Relaxed structures: RuAl(110) on KCl(001) (rock salt structure)

The metal film is strained to fit the substrate, and the learned potential PET-MAD placed it. DFT then relaxed the substrate's upper half and the film's two nearest planes, with the rest of the film rigid.

The substrate's slab alone (6 Cl and 6 K atoms), relaxed in r2SCAN+rVV10:
12
Lattice="4.4089 0 0 0 8.8178 0 0 0 26.5791" pbc="T T F"
Cl 0 0 5.5
K 2.206 2.204 5.518
Cl 0 4.409 5.5
K 2.206 6.613 5.518
K 0 0 8.635
Cl 2.205 2.204 8.635
K 0 4.409 8.635
Cl 2.205 6.613 8.635
K 2.144 2.172 11.71
K 2.149 6.586 11.707
Cl 4.351 4.398 11.766
Cl 4.351 8.767 11.768

The substrate's slab alone (6 Cl and 6 K atoms), relaxed in r2SCAN+rVV10:
12
Lattice="4.4089 0 0 0 8.8178 0 0 0 26.5791" pbc="T T F"
Cl 0 0 5.5
K 2.206 2.204 5.518
Cl 0 4.409 5.5
K 2.206 6.613 5.518
K 0 0 8.635
Cl 2.205 2.204 8.635
K 0 4.409 8.635
Cl 2.205 6.613 8.635
K 2.204 2.204 11.749
K 2.204 6.613 11.749
Cl 0 0 11.773
Cl 0 4.409 11.773

The strained film alone (12 Al and 12 Ru atoms), relaxed in r2SCAN+rVV10:
24
Lattice="4.4089 0 0 0 8.8178 0 0 0 26.5791" pbc="T T F"
Al 1.601 0.366 14.024
Ru 3.806 1.836 14.033
Al 1.601 3.305 14.024
Ru 3.806 4.775 14.033
Al 1.601 6.245 14.024
Ru 3.806 7.714 14.033
Al 3.806 0.366 16.108
Ru 1.601 1.835 16.099
Al 3.806 3.305 16.108
Ru 1.601 4.775 16.099
Al 3.806 6.244 16.108
Ru 1.601 7.714 16.099
Al 1.601 0.366 18.173
Ru 3.806 1.835 18.173
Al 1.601 3.305 18.173
Ru 3.806 4.774 18.173
Al 1.601 6.244 18.173
Ru 3.806 7.714 18.173
Al 3.806 0.366 20.278
Ru 1.601 1.835 20.278
Al 3.806 3.305 20.278
Ru 1.601 4.774 20.278
Al 3.806 6.244 20.278
Ru 1.601 7.714 20.278
